Relaxed point defects in InAl3N4 (Cm)

Each is one defect in a periodic cell, named by the atoms that it adds and removes. Nearby atoms may have rearranged, and its site needn't be the most stable one. Unless it was free, the lattice is the bulk crystal's, which may come from another functional.

Al in place of one N atom (Al28In9N35, charge +4), relaxed in r2SCAN:
72
Lattice="0 -9.6072 0 9.1687 0 4.9334 -8.4925 -4.8036 4.9261" pbc="T T T"
In 0.019 -6.384 0.029
N 1.88 -6.414 1.055
N 1.903 -3.104 1.089
N 1.872 -0.11 1.165
N -1.552 -6.373 1.439
N -1.485 -3.238 1.481
N -1.283 -9.585 1.593
Al -1.477 -7.864 2.516
Al 4.566 -6.398 2.52
Al -1.394 -4.836 2.493
Al 4.611 -3.244 2.529
Al -1.439 -1.69 2.476
Al 2.534 -1.472 2.513
Al 0.516 -9.51 2.555
Al -4.538 -8.04 2.821
Al -4.512 -4.777 2.829
Al -4.518 -11.21 2.93
Al 1.362 -6.446 2.893
Al 1.208 -3.403 2.905
N -5.49 -6.404 3.294
N 0.273 -7.937 3.448
N 6.292 -6.4 3.418
N 6.293 -3.199 3.44
N 0.503 -1.622 3.366
N -5.491 -12.83 3.482
N -5.505 -9.602 3.458
N 6.412 -9.608 3.481
N 0.333 -4.895 3.466
N -2.839 -4.808 3.646
N 3.017 -3.018 3.588
N -2.806 -11.207 3.669
N -2.884 -7.995 3.67
N 3.08 -6.448 3.651
In 3.306 -8.172 4.817
In -8.472 -8.027 4.935
In 3.264 -4.776 4.912
In -2.587 -12.813 4.956
In 3.405 -11.002 5.021
In -2.583 -9.601 4.966
In -2.612 -6.395 4.958
Al -5.748 -6.435 5.095
Al 0.212 -11.203 5.423
Al -5.708 -9.615 5.416
Al 6.127 -9.59 5.438
Al 0.153 -8.015 5.404
Al 6.016 -6.39 5.353
Al 0.137 -4.817 5.437
Al 6.061 -3.216 5.392
Al -5.712 -12.817 5.451
N -0.707 -12.794 5.933
N -0.706 -9.622 5.937
N 5.187 -8.031 5.92
N 5.129 -4.776 5.909
N 5.258 -11.191 6.004
N -0.762 -6.419 5.972
N 1.816 -8.036 6.328
N 1.841 -11.199 6.395
N -4.112 -9.598 6.445
N 1.777 -4.787 6.387
N -4.101 -12.834 6.475
N -4.24 -6.344 6.502
Al 1.962 -6.428 7.307
Al -3.686 -14.353 7.434
Al 1.991 -12.797 7.407
Al 1.952 -9.6 7.422
Al -1.174 -12.751 7.791
Al -1.209 -9.619 7.798
Al -1.18 -6.449 7.814
N 0.526 -12.759 8.538
N 0.545 -6.459 8.518
N 0.493 -9.605 8.554
In 0.69 -4.808 9.701

Al in place of one N atom (Al28In9N35, charge +6), loosely relaxed in r2SCAN:
72
Lattice="0 -9.6072 0 9.1687 0 4.9334 -8.4925 -4.8036 4.9261" pbc="T T T"
N 1.988 -9.61 1.094
N -1.478 -6.387 1.443
N -1.48 -3.219 1.442
N -1.047 -9.606 1.783
Al -2.886 -9.602 2.149
Al -1.319 -4.803 2.454
Al 0.823 -9.609 2.63
Al -1.171 -7.806 2.556
Al -1.173 -1.799 2.554
Al 1.416 -6.344 2.822
Al -4.504 -4.805 2.813
Al 1.414 -3.268 2.821
Al -4.654 -11.276 2.867
Al -4.657 -7.942 2.874
N -5.486 -9.609 3.377
N -5.53 -6.374 3.366
N 6.266 -6.423 3.397
N 0.396 -4.806 3.385
N -5.529 -3.235 3.366
N 6.265 -3.191 3.395
N -2.817 -11.081 3.451
N -2.817 -8.126 3.454
N 0.494 -7.946 3.461
N 0.492 -1.666 3.46
N 3.113 -6.373 3.558
N -2.799 -4.803 3.573
N 3.112 -3.238 3.556
N 3.783 -9.61 3.769
Al 5.181 -9.618 4.86
In 3.124 -7.911 4.857
In -2.628 -6.419 4.853
In 3.328 -4.805 4.905
In -2.63 -3.185 4.851
In 3.117 -1.702 4.857
In -2.58 -9.605 4.991
Al -5.783 -12.717 5.277
Al 0.186 -11.188 5.347
Al 0.19 -8.03 5.347
Al -5.783 -6.5 5.278
Al 0.164 -4.805 5.315
Al -5.718 -9.609 5.361
Al 6.084 -6.42 5.385
Al 6.081 -3.194 5.385
N -0.745 -6.438 5.84
N -0.747 -3.174 5.84
N -6.629 -11.182 5.893
N 5.243 -11.087 5.943
N -0.712 -9.608 5.921
N 5.256 -8.147 5.944
N -6.63 -8.036 5.892
N 5.186 -4.809 5.908
N -4.161 -12.756 6.259
N -4.161 -6.46 6.259
N 1.762 -4.802 6.337
N 1.77 -11.207 6.406
N -4.107 -9.608 6.37
N 1.776 -8.004 6.406
Al -4.647 -4.804 6.907
Al -3.95 -11.221 7.346
Al -3.951 -7.995 7.345
Al 1.93 -9.606 7.4
Al 1.945 -6.364 7.355
Al 1.945 -3.241 7.355
Al -1.009 -12.416 7.607
Al -1.012 -6.804 7.605
Al -1.26 -9.61 7.779
N 0.485 -12.804 8.529
N 0.442 -9.606 8.495
N 0.48 -6.409 8.527
In 0.7 -11.163 9.843
In 0.697 -8.049 9.842
In 0.635 -4.804 9.783

Al in place of one N atom (Al28In9N35, charge -2), loosely relaxed in r2SCAN:
72
Lattice="0 -9.6072 0 9.1687 0 4.9334 -8.4925 -4.8036 4.9261" pbc="T T T"
In -0.004 -6.362 0.025
In -0.006 -3.246 0.027
N 1.837 -6.374 1.021
N 1.836 -3.237 1.02
N -1.513 -6.389 1.489
N -1.515 -3.218 1.49
N -1.429 -9.608 1.739
Al 4.059 -9.605 2.281
Al 4.537 -6.421 2.459
Al -1.335 -4.804 2.524
Al 4.537 -3.181 2.46
Al -1.358 -7.934 2.577
Al -1.355 -1.674 2.578
Al 1.106 -9.608 2.735
Al 1.391 -6.408 2.877
Al -4.477 -4.807 2.886
Al 1.392 -3.202 2.876
Al -4.525 -11.261 2.976
Al -4.524 -7.958 2.976
Al 6.13 -9.616 3.445
N 0.362 -7.95 3.394
N -5.497 -6.379 3.409
N 6.298 -6.314 3.392
N 0.42 -4.806 3.424
N 6.298 -3.303 3.395
N -5.497 -3.234 3.414
N 0.365 -1.66 3.396
N -5.48 -9.61 3.469
N 2.734 -9.602 3.561
N 3.106 -6.416 3.634
N 3.106 -3.189 3.633
N -2.813 -11.263 3.72
N -2.813 -7.951 3.722
N -2.78 -4.806 3.68
In 3.45 -11.103 4.835
In 8.772 -9.61 4.751
In 3.447 -8.106 4.842
In 3.333 -4.801 4.925
In -2.56 -9.608 4.95
In -2.596 -12.857 5.088
In -2.595 -6.359 5.093
Al -5.898 -12.807 5.298
Al 0.275 -11.183 5.319
Al 0.274 -8.036 5.316
Al -5.9 -6.41 5.295
Al -5.73 -9.608 5.41
Al 6.057 -6.418 5.396
Al 0.199 -4.805 5.389
Al 6.055 -3.194 5.396
Al 6.05 -9.614 5.784
N -6.797 -4.805 5.834
N -0.654 -9.61 5.902
N -0.607 -6.475 5.853
N -0.61 -3.135 5.852
N 5.18 -4.807 5.958
N 5.15 -11.28 6.119
N 5.156 -7.942 6.115
N -4.313 -12.752 6.289
N 1.887 -11.192 6.337
N 1.884 -8.026 6.337
N -4.316 -6.457 6.287
N -4.11 -9.606 6.395
N 1.814 -4.804 6.388
Al 1.992 -9.609 7.38
Al 2.021 -6.427 7.353
Al 2.022 -3.182 7.354
Al -1.063 -12.599 7.709
Al -1.057 -6.627 7.71
Al -1.199 -9.611 7.758
N 0.622 -12.694 8.516
N 0.505 -9.607 8.503
N 0.626 -6.523 8.519

Al in place of one N atom (Al28In9N35, charge -4), loosely relaxed in r2SCAN:
72
Lattice="0 -9.6072 0 9.1687 0 4.9334 -8.4925 -4.8036 4.9261" pbc="T T T"
In 0.077 -6.362 0.052
N 1.577 -3.36 0.889
N 1.904 -6.47 1.084
N -1.477 -6.403 1.451
N -1.544 -3.254 1.484
N -1.443 -9.544 1.555
Al 3.182 -1.022 2.345
Al -1.635 -11.212 2.447
Al -1.406 -7.931 2.531
Al -1.39 -4.834 2.49
Al 4.516 -6.417 2.612
Al 4.398 -3.28 2.563
Al 1.087 -3.114 2.744
Al -4.5 -7.995 2.833
Al 1.393 -6.413 2.947
Al -4.497 -4.848 2.868
Al -4.494 -11.223 2.975
Al 1.013 -9.601 2.964
N -5.561 -6.432 3.247
N 2.73 -2.571 3.278
N 0.074 -11.22 3.42
N 0.274 -7.923 3.433
N 0.376 -4.791 3.417
N 6.306 -3.163 3.395
N -5.466 -12.847 3.475
N -5.499 -9.623 3.464
N 6.315 -6.393 3.45
N -2.817 -4.787 3.632
N 6.645 -9.461 3.651
N -2.826 -7.892 3.676
N -2.868 -11.183 3.822
N 3.066 -6.512 3.782
In 3.208 -8.496 4.711
In 3.404 -4.627 4.859
In 9.136 -0.025 4.927
In 3.456 -11.155 5.049
In -2.686 -9.482 5.002
Al -5.966 -6.703 5.04
In -2.539 -3.238 5.019
In -2.669 -6.222 5.212
Al 0.158 -11.197 5.374
Al -5.76 -9.619 5.441
Al 0.189 -8.019 5.395
Al 6.043 -6.444 5.42
Al 0.224 -4.787 5.376
Al 5.956 -3.254 5.41
Al -5.682 -12.873 5.466
Al 6.077 -9.557 5.479
N -0.763 -9.597 5.926
N -0.546 -6.412 5.908
N -6.584 -4.967 5.947
N -0.651 -12.796 6.001
N 5.171 -7.999 5.955
N -4.473 -7.011 5.972
N 5.242 -4.9 6.031
N 5.484 -11.208 6.192
N 1.741 -11.245 6.43
N 1.786 -8.063 6.38
N 1.838 -4.775 6.353
N -4.081 -12.72 6.468
N -4.182 -9.691 6.513
Al 1.926 -6.427 7.245
Al 1.96 -9.631 7.376
Al -3.315 -4.649 7.403
Al 2.014 -3.213 7.397
Al -1.205 -6.33 7.702
Al -1.253 -9.603 7.763
Al -1.039 -12.709 7.864
N 0.452 -9.679 8.484
N 0.522 -6.39 8.487
N 0.638 -12.776 8.617
In 0.444 -8.037 9.731

Al in place of one N atom (Al28In9N35, charge +3, atomic moments summing to 0.6 μB), loosely relaxed in r2SCAN:
72
Lattice="0 -9.6072 0 9.1687 0 4.9334 -8.4925 -4.8036 4.9261" pbc="T T T"
In 0.029 -6.385 0.022
N 1.885 -6.425 1.056
N 1.898 -3.126 1.073
N 1.858 -0.123 1.119
N -1.523 -6.363 1.444
N -1.491 -3.24 1.472
N -1.278 -9.593 1.591
Al -1.474 -7.876 2.502
Al 4.554 -6.414 2.534
Al -1.383 -4.828 2.494
Al 4.601 -3.256 2.516
Al -1.443 -1.694 2.476
Al 2.573 -1.45 2.529
Al 4.726 -9.574 2.555
Al 0.544 -9.531 2.56
Al -4.517 -8.032 2.836
Al -4.511 -4.777 2.827
Al -4.52 -11.21 2.917
Al 1.369 -6.454 2.902
Al 1.224 -3.398 2.9
N -5.489 -6.403 3.293
N 0.28 -7.949 3.443
N 6.29 -6.4 3.424
N 6.288 -3.204 3.43
N 0.456 -1.648 3.366
N -5.494 -12.827 3.475
N -5.5 -9.601 3.453
N 6.388 -9.612 3.476
N 0.341 -4.891 3.464
N -2.834 -4.807 3.64
N 3.019 -3.034 3.582
N -2.815 -11.216 3.671
N -2.864 -8.002 3.677
N 3.078 -6.443 3.674
In 3.349 -8.147 4.881
In -8.476 -8.022 4.929
In 3.265 -4.753 4.91
In -2.604 -12.822 4.968
In 3.403 -10.908 4.998
In -2.581 -9.609 4.969
In -2.609 -6.396 4.958
Al -5.741 -6.449 5.097
Al -5.72 -12.833 5.448
Al 0.207 -11.21 5.413
Al -5.708 -9.625 5.414
Al 6.12 -9.581 5.441
Al 0.158 -8.012 5.404
Al 6.039 -6.374 5.368
Al 0.138 -4.814 5.434
Al 6.054 -3.208 5.387
N -0.719 -12.798 5.935
N -0.703 -9.623 5.937
N 5.133 -4.771 5.91
N 5.262 -11.191 6.001
N 5.261 -7.993 5.974
N -0.757 -6.414 5.965
N 1.837 -11.196 6.384
N -4.114 -9.621 6.443
N 1.797 -8.011 6.353
N 1.775 -4.779 6.389
N -4.117 -12.85 6.484
N -4.226 -6.377 6.455
Al 1.95 -6.416 7.317
Al 1.985 -12.788 7.398
Al 1.952 -9.59 7.409
Al -1.193 -12.76 7.79
Al -1.208 -9.622 7.795
Al -1.195 -6.443 7.805
N 0.513 -12.754 8.527
N 0.524 -6.456 8.513
N 0.495 -9.605 8.55
In 0.69 -4.806 9.696

Al in place of one N atom (Al28In9N35, charge +5, atomic moments summing to 0.4 μB), loosely relaxed in r2SCAN:
72
Lattice="0 -9.6072 0 9.1687 0 4.9334 -8.4925 -4.8036 4.9261" pbc="T T T"
N 1.985 -9.61 1.096
N -1.48 -6.389 1.446
N -1.481 -3.22 1.446
N -1.055 -9.607 1.784
Al -2.917 -9.608 2.075
Al -1.317 -4.804 2.455
Al 0.828 -9.609 2.644
Al -1.181 -7.818 2.556
Al -1.181 -1.791 2.555
Al -4.655 -11.272 2.847
Al -4.655 -7.946 2.85
Al 1.417 -6.355 2.837
Al -4.504 -4.806 2.812
Al 1.417 -3.257 2.837
N -2.826 -11.082 3.442
N -5.491 -9.609 3.379
N -2.827 -8.13 3.443
N -5.528 -6.377 3.363
N 6.266 -6.42 3.4
N 0.399 -4.806 3.393
N -5.528 -3.233 3.361
N 6.266 -3.192 3.399
N 0.478 -7.944 3.473
N 0.476 -1.668 3.472
N 3.113 -6.39 3.575
N -2.798 -4.804 3.577
N 3.113 -3.219 3.576
N 3.775 -9.609 3.766
Al 5.368 -9.61 4.644
In 3.181 -7.944 4.883
In -2.625 -6.427 4.854
In 3.323 -4.805 4.906
In -2.626 -3.18 4.852
In 3.18 -1.666 4.885
In -2.583 -9.606 4.977
Al -5.787 -12.717 5.276
Al -5.787 -6.5 5.277
Al 0.155 -4.805 5.326
Al 0.184 -11.199 5.375
Al -5.721 -9.609 5.365
Al 0.186 -8.019 5.376
Al 6.079 -6.43 5.383
Al 6.078 -3.182 5.382
N -6.635 -11.183 5.901
N 5.258 -11.056 5.912
N -0.715 -9.609 5.916
N 5.262 -8.167 5.915
N -6.635 -8.036 5.901
N -0.753 -6.429 5.867
N 5.186 -4.806 5.909
N -0.756 -3.183 5.868
N -4.165 -12.751 6.254
N -4.164 -6.465 6.255
N 1.759 -4.803 6.34
N 1.785 -11.208 6.403
N -4.108 -9.608 6.372
N 1.788 -8.006 6.404
Al -4.643 -4.804 6.913
Al -3.95 -11.22 7.356
Al 1.929 -9.607 7.399
Al -3.95 -7.996 7.356
Al 1.939 -6.371 7.354
Al 1.938 -3.236 7.354
Al -1.093 -12.554 7.668
Al -1.091 -6.666 7.668
Al -1.25 -9.61 7.772
N 0.492 -12.797 8.526
N 0.449 -9.607 8.497
N 0.491 -6.417 8.527
In 0.693 -11.167 9.837
In 0.693 -8.047 9.837
In 0.612 -4.803 9.778

Al in place of one N atom (Al28In9N35, charge -1, atomic moments summing to 0.4 μB), loosely relaxed in r2SCAN:
72
Lattice="0 -9.6072 0 9.1687 0 4.9334 -8.4925 -4.8036 4.9261" pbc="T T T"
In 0.004 -6.36 0.032
In -0.001 -3.249 0.031
N 1.739 -0.003 0.937
N 1.848 -6.379 1.02
N 1.844 -3.235 1.018
N -1.512 -6.393 1.484
N -1.515 -3.213 1.485
N -1.419 -9.606 1.735
Al 4.025 -9.612 2.271
Al 4.529 -6.423 2.456
Al -1.331 -4.803 2.515
Al 4.529 -3.185 2.455
Al -1.349 -7.932 2.577
Al -1.349 -1.674 2.577
Al 1.117 -9.609 2.759
Al 1.392 -6.408 2.875
Al -4.482 -4.806 2.879
Al 1.391 -3.203 2.873
Al -4.533 -11.254 2.963
Al -4.533 -7.961 2.967
N 0.366 -7.952 3.399
N -5.497 -6.379 3.409
N 6.301 -6.372 3.391
N 0.421 -4.806 3.414
N -5.494 -3.231 3.411
N 6.302 -3.24 3.391
N 0.367 -1.66 3.4
N -5.487 -9.609 3.465
Al 6.1 -9.615 3.462
N 2.743 -9.605 3.592
N 3.106 -6.418 3.634
N 3.105 -3.189 3.632
N -2.82 -11.255 3.7
N -2.818 -7.96 3.703
N -2.781 -4.806 3.664
In 8.846 -9.608 4.81
In 3.409 -11.123 4.863
In -2.566 -9.608 4.939
In 3.412 -8.091 4.866
In 3.327 -4.802 4.923
In -2.606 -12.849 5.052
In -2.603 -6.366 5.058
Al -5.876 -12.802 5.301
Al 0.26 -11.182 5.319
Al 0.263 -8.039 5.316
Al -5.879 -6.418 5.297
Al -5.726 -9.609 5.408
Al 6.054 -6.415 5.407
Al 0.202 -4.805 5.367
Al 6.052 -3.192 5.405
Al 6.053 -9.604 5.812
N -0.62 -6.467 5.836
N -0.626 -3.146 5.841
N -0.671 -9.61 5.907
N 5.18 -4.804 5.948
N 5.145 -11.268 6.094
N 5.146 -7.943 6.099
N -4.288 -12.759 6.301
N -4.293 -6.462 6.294
N 1.859 -11.198 6.357
N -4.102 -9.608 6.4
N 1.86 -8.021 6.356
N 1.806 -4.804 6.385
Al 1.977 -9.609 7.39
Al 2.021 -6.418 7.36
Al 2.022 -3.191 7.362
Al -1.006 -12.608 7.676
Al -1.005 -6.611 7.669
Al -1.213 -9.609 7.758
N 0.622 -12.716 8.537
N 0.485 -9.608 8.51
N 0.622 -6.499 8.536

In in place of one N atom (Al27In10N35, charge +2), relaxed in r2SCAN:
72
Lattice="0 -9.6072 0 9.1687 0 4.9334 -8.4925 -4.8036 4.9261" pbc="T T T"
N 1.907 -6.448 1.037
N 1.915 -3.183 1.037
N -1.525 -6.337 1.416
N -1.522 -3.27 1.421
N -1.307 -9.605 1.675
Al -1.572 -7.822 2.483
Al 4.548 -6.435 2.53
Al -1.32 -4.804 2.489
Al 4.555 -3.2 2.521
Al -1.539 -1.785 2.487
In 2.472 -9.438 2.648
Al -4.54 -11.185 2.839
Al -4.504 -4.817 2.817
Al -4.545 -8.044 2.863
Al 1.311 -6.424 2.902
Al 1.34 -3.175 2.894
Al 0.138 -9.584 3.097
N -5.445 -6.451 3.316
N -5.444 -3.17 3.299
N -5.527 -9.619 3.427
N 6.288 -6.42 3.424
N 0.411 -4.796 3.442
N 6.295 -3.208 3.426
N 6.498 -9.615 3.539
N 0.098 -1.787 3.529
N 0.03 -7.776 3.553
N -2.798 -4.815 3.616
N -2.904 -11.222 3.689
N -2.914 -8.027 3.696
N 3.052 -6.539 3.658
N 3.07 -3.092 3.655
In -8.446 -11.195 4.939
In 3.395 -11.04 4.904
In -8.438 -8.039 4.944
In -2.535 -6.415 4.93
In -8.369 -4.806 4.922
In 3.248 -4.804 4.889
In -2.561 -3.224 4.94
In -2.629 -9.623 4.987
In 3.395 -8.132 4.991
Al -5.646 -12.75 5.193
Al -5.628 -6.473 5.243
Al -5.729 -9.617 5.421
Al 6.044 -6.367 5.356
Al 0.168 -4.804 5.429
Al 6.042 -3.244 5.359
Al 0.14 -11.263 5.459
Al 6.157 -9.614 5.454
Al 0.127 -7.947 5.473
N -6.352 -4.81 5.477
N -0.723 -9.61 5.928
N 5.12 -4.811 5.89
N -0.746 -12.839 6.015
N 5.29 -8.02 5.98
N -0.74 -6.367 6.032
N 5.278 -1.591 5.966
N 1.818 -11.2 6.342
N 1.798 -8.016 6.373
N 1.79 -4.809 6.401
N -4.102 -12.892 6.482
N -4.131 -9.627 6.471
N -4.067 -6.377 6.45
Al 1.933 -9.617 7.401
Al 1.988 -6.411 7.398
Al -3.471 -4.85 7.368
Al 1.992 -3.197 7.373
Al -1.231 -9.615 7.806
Al -1.135 -12.777 7.857
Al -1.128 -6.454 7.869
N 0.477 -9.617 8.536
N 0.562 -12.793 8.565
N 0.56 -6.432 8.587

In in place of one N atom (Al27In10N35, charge +4), loosely relaxed in r2SCAN:
72
Lattice="0 -9.6072 0 9.1687 0 4.9334 -8.4925 -4.8036 4.9261" pbc="T T T"
N -1.477 -6.406 1.471
N -1.477 -3.201 1.471
N -1.259 -9.607 1.639
Al -3.064 -9.609 1.94
Al 4.543 -6.409 2.447
Al 4.544 -3.203 2.446
Al -1.174 -7.926 2.512
Al -1.312 -4.804 2.465
Al -1.173 -1.681 2.511
Al -4.507 -4.805 2.826
Al -4.663 -11.284 2.874
Al 1.329 -9.609 2.901
Al -4.663 -7.933 2.876
Al 1.411 -6.375 2.855
Al 1.411 -3.238 2.854
N -2.84 -11.089 3.438
N -5.501 -9.609 3.396
N -2.84 -8.123 3.441
N -5.536 -6.369 3.379
N 6.274 -6.412 3.409
N 0.407 -4.807 3.402
N -5.535 -3.24 3.377
N 6.273 -3.198 3.411
N 0.475 -7.979 3.457
N 0.475 -1.633 3.458
N 3.155 -9.611 3.63
N 3.114 -6.406 3.595
N -2.8 -4.804 3.586
N 3.114 -3.205 3.594
In 5.703 -9.606 4.204
In -2.608 -6.439 4.841
In -2.609 -3.167 4.838
In -2.585 -9.607 4.948
In 3.246 -7.962 4.931
In -8.475 -4.803 4.927
In 3.317 -4.807 4.907
In 3.243 -1.65 4.934
Al -5.782 -12.716 5.281
Al -5.781 -6.5 5.281
Al 0.158 -4.806 5.331
Al 0.194 -11.197 5.366
Al -5.725 -9.609 5.383
Al 0.195 -8.021 5.367
Al 6.076 -6.419 5.409
Al 6.077 -3.191 5.41
N -6.633 -11.187 5.913
N 5.185 -11.126 5.936
N -0.72 -9.609 5.916
N 5.186 -8.093 5.941
N -6.633 -8.031 5.911
N -0.742 -6.434 5.868
N 5.178 -4.806 5.924
N -0.744 -3.178 5.867
N -6.488 -4.804 5.976
N -4.146 -12.746 6.267
N -4.146 -6.471 6.268
N 1.76 -4.804 6.349
N 1.778 -11.213 6.414
N -4.1 -9.609 6.376
N 1.782 -8.003 6.413
Al -4.64 -4.805 6.877
Al 1.921 -9.608 7.402
Al 1.928 -6.374 7.367
Al 1.927 -3.234 7.367
Al -1.082 -12.566 7.674
Al -1.079 -6.653 7.675
Al -1.244 -9.607 7.774
N 0.497 -12.816 8.549
N 0.45 -9.607 8.514
N 0.498 -6.398 8.55
In 0.684 -11.177 9.849
In 0.683 -8.037 9.848

In in place of one N atom (Al27In10N35, charge -2), loosely relaxed in r2SCAN:
72
Lattice="0 -9.6072 0 9.1687 0 4.9334 -8.4925 -4.8036 4.9261" pbc="T T T"
In -0.01 -6.356 0.026
In -0.011 -3.256 0.029
N 1.828 -6.37 1.02
N 1.829 -3.241 1.02
N -1.514 -6.385 1.493
N -1.515 -3.221 1.495
N -1.416 -9.607 1.742
Al 3.942 -9.604 2.214
Al 4.537 -6.424 2.458
Al -1.333 -4.804 2.533
Al 4.539 -3.18 2.459
Al -1.361 -7.928 2.583
Al -1.36 -1.679 2.585
Al 1.089 -9.607 2.738
Al 1.391 -6.408 2.877
Al -4.479 -4.807 2.892
Al 1.392 -3.201 2.876
Al -4.522 -11.261 2.991
Al -4.521 -7.957 2.99
In 6.047 -9.616 3.41
N 0.357 -7.946 3.389
N -5.5 -6.38 3.407
N 0.423 -4.805 3.425
N 6.309 -3.315 3.396
N -5.5 -3.233 3.41
N 0.36 -1.663 3.39
N -5.479 -9.609 3.478
N 2.704 -9.602 3.576
N 3.107 -6.416 3.632
N 3.108 -3.19 3.631
N -2.81 -11.266 3.732
N -2.81 -7.95 3.733
N -2.78 -4.807 3.685
In 3.465 -11.103 4.829
In 8.789 -9.608 4.759
In 3.461 -8.105 4.837
In 3.336 -4.802 4.923
In -2.556 -9.608 4.957
In -2.594 -12.861 5.1
In -2.592 -6.356 5.104
Al -5.905 -12.791 5.284
Al 0.288 -11.178 5.311
Al 0.287 -8.04 5.309
Al -5.907 -6.424 5.283
Al -5.731 -9.608 5.414
Al 6.058 -6.414 5.402
Al 0.207 -4.805 5.386
Al 6.057 -3.197 5.403
Al 6.038 -9.613 5.834
N -0.592 -6.48 5.847
N -0.596 -3.129 5.843
N -0.646 -9.609 5.896
N -6.761 -4.804 5.85
N 5.18 -4.807 5.964
N 5.155 -11.287 6.14
N 5.16 -7.935 6.135
N -4.331 -12.733 6.269
N 1.896 -11.19 6.333
N 1.894 -8.028 6.334
N -4.332 -6.476 6.268
N -4.111 -9.606 6.399
N 1.819 -4.804 6.388
Al 2.028 -6.431 7.345
Al 2.027 -3.178 7.346
Al 2.001 -9.61 7.375
Al -1.036 -12.551 7.689
Al -1.03 -6.675 7.692
Al -1.189 -9.611 7.753
N -2.185 -11.105 8.319
N 0.631 -12.695 8.519
N 0.513 -9.609 8.498
N 0.637 -6.522 8.522

In in place of one N atom (Al27In10N35, charge -4), loosely relaxed in r2SCAN:
72
Lattice="0 -9.6072 0 9.1687 0 4.9334 -8.4925 -4.8036 4.9261" pbc="T T T"
N 1.908 -6.394 1.044
N -1.46 -6.355 1.397
N -1.496 -3.335 1.396
N -1.251 -9.514 1.554
Al -1.703 -1.672 2.32
Al -1.428 -7.877 2.448
Al 4.523 -6.384 2.51
Al -1.322 -4.822 2.467
Al 4.473 -3.158 2.496
Al 0.607 -9.639 2.623
Al 1.255 -3.182 2.834
Al -4.524 -11.233 2.868
Al -4.529 -8.009 2.864
Al 1.377 -6.386 2.907
Al -4.51 -4.809 2.862
N 0.001 -1.77 3.317
N -5.512 -9.608 3.414
N 0.21 -7.854 3.4
N -5.495 -6.403 3.421
N 6.302 -6.382 3.397
N 0.35 -4.823 3.432
N 6.257 -3.203 3.391
N -5.469 -12.852 3.527
N 2.94 -3.336 3.453
N -2.842 -8.017 3.603
N -2.793 -4.813 3.591
N -2.903 -11.2 3.74
In 2.707 -9.993 3.706
N 3.079 -6.343 3.67
In -8.41 -11.172 4.893
In -2.584 -9.58 4.948
In -2.555 -6.424 4.896
In -2.573 -3.218 4.923
In 3.432 -7.989 4.982
In 3.283 -4.708 4.975
Al 0.188 -11.177 5.287
Al 0.227 -8.008 5.341
Al -5.714 -9.584 5.405
Al 6.134 -9.544 5.366
Al -5.739 -6.36 5.416
Al 6.103 -6.375 5.365
Al 0.155 -4.804 5.389
Al 6.038 -3.235 5.373
In 3.483 -2.032 5.396
Al -5.72 -12.842 5.455
N -0.719 -9.574 5.907
N -6.634 -7.978 5.891
N -0.717 -6.412 5.927
N -6.722 -4.796 5.865
N -0.723 -3.205 5.91
N 5.336 -7.955 6.012
N 5.198 -4.872 5.957
N 5.78 -11.138 6.157
N -4.058 -6.386 6.336
N -4.065 -12.784 6.407
N -4.1 -9.589 6.401
N 1.781 -7.95 6.441
N 1.723 -4.83 6.444
N 1.56 -11.222 6.542
Al 1.923 -9.603 7.343
Al -3.754 -14.373 7.426
Al 1.997 -12.796 7.389
Al 1.939 -6.405 7.42
Al -1.158 -12.748 7.742
Al -1.218 -9.588 7.755
Al -1.224 -6.431 7.76
N -2.027 -4.765 8.327
N 0.5 -12.753 8.532
N 0.468 -9.577 8.527
N 0.451 -6.447 8.517
In 0.67 -4.794 9.697
In 0.688 -8.005 9.841

In in place of one N atom (Al27In10N35, charge +3, atomic moments summing to 0.5 μB), loosely relaxed in r2SCAN:
72
Lattice="0 -9.6072 0 9.1687 0 4.9334 -8.4925 -4.8036 4.9261" pbc="T T T"
N -1.482 -6.401 1.469
N -1.483 -3.207 1.468
N -1.26 -9.606 1.648
Al -3.083 -9.58 1.859
Al -1.188 -7.919 2.516
Al 4.551 -6.412 2.453
Al -1.316 -4.803 2.472
Al -1.196 -1.685 2.516
Al -4.507 -4.803 2.836
Al -4.639 -11.28 2.883
Al 1.285 -9.61 2.885
Al -4.671 -7.924 2.879
Al 1.416 -6.378 2.867
Al 1.405 -3.233 2.859
N -5.502 -9.609 3.399
N -2.845 -8.122 3.443
N 0.455 -7.969 3.45
N -5.554 -6.364 3.383
N 6.277 -6.375 3.408
N 0.405 -4.806 3.412
N 6.275 -3.259 3.406
N -5.512 -3.235 3.388
N -2.834 -11.105 3.463
N 0.449 -1.646 3.456
N 3.044 -9.598 3.619
N 3.119 -6.405 3.606
N -2.798 -4.8 3.6
N 3.114 -3.201 3.594
In 5.878 -9.619 4.048
In -2.618 -6.445 4.848
In -2.598 -12.777 4.878
In -8.467 -11.154 4.935
In -2.579 -9.606 4.943
In 3.271 -7.987 4.924
In 3.316 -4.801 4.913
In 3.303 -1.61 4.904
Al -5.781 -12.739 5.297
Al -5.809 -6.499 5.279
Al 0.153 -4.802 5.349
Al 0.204 -11.207 5.372
Al -5.726 -9.611 5.381
Al 0.198 -8.022 5.359
Al 6.069 -6.422 5.4
Al 6.074 -3.2 5.402
N -0.735 -12.786 5.913
N -6.618 -11.192 5.929
N -0.71 -9.612 5.912
N -6.654 -8.039 5.91
N -0.745 -6.443 5.858
N 5.173 -4.804 5.935
N 5.202 -11.128 5.951
N 5.153 -8.057 5.972
N -6.513 -4.815 5.968
N -4.181 -6.506 6.239
N -4.149 -12.777 6.297
N 1.812 -11.205 6.385
N -4.104 -9.62 6.366
N 1.783 -7.997 6.403
N 1.762 -4.794 6.355
Al -4.614 -4.848 6.934
Al 1.929 -9.607 7.39
Al -3.946 -8.02 7.37
Al 1.912 -6.372 7.361
Al 1.964 -3.212 7.358
Al -1.14 -6.668 7.66
Al -1.069 -12.574 7.756
Al -1.236 -9.622 7.773
N 0.463 -9.603 8.509
N 0.46 -6.389 8.53
N 0.575 -12.765 8.555
In 0.665 -14.387 9.836
In 0.668 -8.02 9.836
